Relaxed surfaces of SeS4Zn5 (I-4)

Miller indices refer to the conventional cell with roughly a = 8.6 Å, c = 5.4 Å. A slab's termination, or an adsorbate's site, needn't be the most stable one. Unless it was free, the lattice is the bulk crystal's, which may come from another functional.

A (120) slab (24 S, 6 Se and 30 Zn atoms), relaxed in r2SCAN+rVV10:
60
Lattice="5.4231 0 0 0 19.1687 0 0 0 23.6401" pbc="T T F"
Se 2.684 13.413 6.758
S 2.691 1.969 6.904
S 2.72 5.745 6.908
S 2.705 9.554 6.926
S 2.7 17.241 6.891
Zn 3.687 0.022 7.422
Zn 3.779 3.846 7.506
Zn 3.755 7.653 7.507
Zn 3.801 11.447 7.456
Zn 3.819 15.371 7.463
Zn 1.394 5.761 8.797
Zn 1.416 13.408 8.834
Zn 1.485 17.186 8.85
Zn 1.483 1.986 8.867
Zn 1.438 9.579 8.854
Se 0.078 0.002 8.967
S 0.08 3.844 8.991
S 0.082 7.682 8.964
S 0.084 11.486 8.958
S 0.084 15.322 8.985
Se 2.778 5.752 10.839
S 2.783 9.58 10.808
Zn 4.095 11.51 10.834
S 2.776 13.436 10.777
S 2.772 17.229 10.832
S 2.776 1.923 10.853
Zn 4.197 3.778 10.944
Zn 4.203 7.726 10.913
Zn 4.144 15.331 10.9
Zn 4.083 19.162 10.96
Zn 1.432 1.921 12.74
Zn 1.492 9.526 12.727
Zn 1.485 13.474 12.696
Zn 1.371 17.259 12.68
S 0.061 0.022 12.808
Zn 1.383 5.742 12.806
S 0.071 7.671 12.833
Se 0.066 11.499 12.801
S 0.065 15.329 12.787
S 0.065 3.816 12.863
S 2.792 13.408 14.649
S 2.795 1.929 14.656
S 2.796 5.766 14.682
S 2.793 9.57 14.676
Se 2.79 17.25 14.673
Zn 4.197 0.065 14.79
Zn 4.127 3.844 14.806
Zn 4.149 7.673 14.786
Zn 4.106 11.491 14.843
Zn 4.195 15.266 14.773
Zn 1.044 9.599 16.133
Zn 1.067 13.406 16.135
Zn 1.107 1.881 16.177
Zn 1.089 5.804 16.184
Zn 0.976 17.23 16.218
S 5.411 0.011 16.749
S 5.417 7.698 16.714
S 0.008 11.507 16.732
S 5.403 15.283 16.736
Se 5.395 3.838 16.882

A (312) slab (24 S, 6 Se and 30 Zn atoms), relaxed in r2SCAN+rVV10 with the first 20 atoms held:
60
Lattice="6.6405 0 0 2.2116 15.6525 0 0 0 23.6629" pbc="T T F"
Zn 5.568 3.928 10.804
Zn 1.135 0.82 10.942
S 1.116 3.148 10.869
S 5.549 6.257 10.888
Zn 3.33 6.964 10.868
Se 3.319 9.392 10.876
Zn 7.671 10.202 10.889
S 7.73 12.526 10.862
Zn 5.532 13.305 10.876
S 5.521 15.637 10.884
Zn 2.246 13.32 12.721
Zn 4.438 0.704 12.785
Se 4.426 3.131 12.793
Zn 2.138 3.942 12.806
S 2.197 6.265 12.78
Zn 6.639 7.044 12.793
S 6.628 9.377 12.801
S 4.435 12.54 12.786
S 2.227 15.648 12.805
Zn 4.454 10.212 12.859
Se 5.612 6.331 6.818
S 3.408 0.037 6.923
S 1.195 3.192 6.931
S 3.342 9.439 6.913
S 7.777 12.53 6.94
Zn 1.454 1.018 7.418
Zn 5.832 4.066 7.463
Zn 3.549 7.274 7.493
Zn 8.021 10.365 7.499
Zn 5.83 13.521 7.498
Zn 4.426 10.176 8.814
Zn 4.332 0.786 8.907
Zn 2.192 3.904 8.892
Zn 6.611 7.036 8.927
Zn 2.189 13.201 8.88
S 4.398 3.124 8.956
S 2.179 6.238 8.985
S 6.61 9.377 8.98
S 4.42 12.505 8.972
Se 8.835 15.634 8.97
S 1.081 3.114 14.705
S 5.51 6.247 14.677
Zn 3.299 7.021 14.74
S 3.305 9.366 14.706
Se 7.723 12.507 14.697
S 5.5 15.645 14.693
Zn 1.082 0.774 14.769
Zn 7.721 10.075 14.777
Zn 5.433 13.317 14.784
Zn 5.536 3.917 14.855
Zn 4.727 0.978 16.16
Zn 2.522 4.058 16.188
Zn 6.869 7.258 16.189
Zn 4.699 10.392 16.186
Zn 2.542 13.56 16.248
S 0.073 0.084 16.732
S 6.661 9.429 16.727
S 4.492 3.137 16.758
Se 2.297 6.318 16.848
S 4.489 12.564 16.752

A (130) slab (32 S, 8 Se and 40 Zn atoms), relaxed in r2SCAN+rVV10 with the first 30 atoms held:
80
Lattice="10.8462 0 0 2.7115 13.5543 0 0 0 24.7834" pbc="T T F"
Zn 1.3 2.426 10.553
Zn 6.723 2.426 10.553
S 5.424 4.34 10.788
S 10.847 4.34 10.788
Zn 1.412 6.178 11.025
Zn 6.835 6.178 11.025
Se 5.423 8.133 11.31
Se 10.846 8.133 11.31
Zn 6.835 10.087 11.595
Zn 12.258 10.087 11.595
S 5.424 11.925 11.832
S 10.847 11.925 11.832
Zn 4.011 0.285 12.067
Zn 9.434 0.285 12.067
S 2.711 2.189 12.392
S 8.134 2.189 12.392
Zn 4.067 4.066 12.665
Zn 9.49 4.066 12.665
S 2.711 5.943 12.939
S 8.134 5.943 12.939
Zn 4.011 7.848 13.264
Zn 9.434 7.848 13.264
S 2.713 9.761 13.499
S 8.136 9.761 13.499
Zn 4.123 11.6 13.736
Zn 9.547 11.6 13.736
Se 0 0 14.021
Se 5.423 0 14.021
Zn 1.412 1.954 14.306
Zn 6.835 1.954 14.306
S 10.835 4.808 6.808
S 10.781 8.683 7.404
S 5.275 8.791 7.36
Zn 11.695 6.612 7.61
Zn 6.775 7.441 8.048
S 10.745 12.425 7.959
S 5.309 12.509 7.967
Zn 11.812 10.479 8.245
Zn 6.376 10.596 8.264
Se 2.519 2.679 8.398
Se 7.928 2.715 8.455
Zn 9.74 4.292 8.642
Zn 9.083 0.705 8.732
Zn 3.737 0.719 8.792
S 2.711 6.507 9.09
S 8.244 6.391 9.185
Zn 3.71 4.456 9.292
Zn 3.996 8.416 9.329
Zn 9.521 8.385 9.288
S 2.727 10.322 9.689
S 8.138 10.276 9.671
Zn 4.067 12.231 9.902
Zn 9.521 12.176 9.887
S 10.823 0.524 10.219
S 5.44 0.49 10.262
S 5.447 3.827 14.51
S 10.853 3.83 14.544
Zn 1.356 5.7 14.888
Zn 6.79 5.697 14.871
S 5.448 7.617 15.086
S 10.847 7.637 15.113
Zn 6.751 9.526 15.397
Zn 12.273 9.518 15.427
S 10.985 11.497 15.565
Zn 6.307 13.456 15.553
S 5.389 11.376 15.704
Zn 9.149 3.536 16.033
Zn 3.757 3.59 16
Zn 9.655 0.065 16.239
S 8.003 1.647 16.266
S 2.579 1.712 16.307
Zn 9.127 7.34 16.572
Zn 3.728 7.455 16.573
Zn 9.526 10.483 16.741
Se 2.608 5.42 16.956
Se 7.972 5.367 16.98
Zn 3.52 11.311 17.19
S 2.624 9.233 17.355
S 7.99 9.166 17.396
S 2.692 13.118 18.026
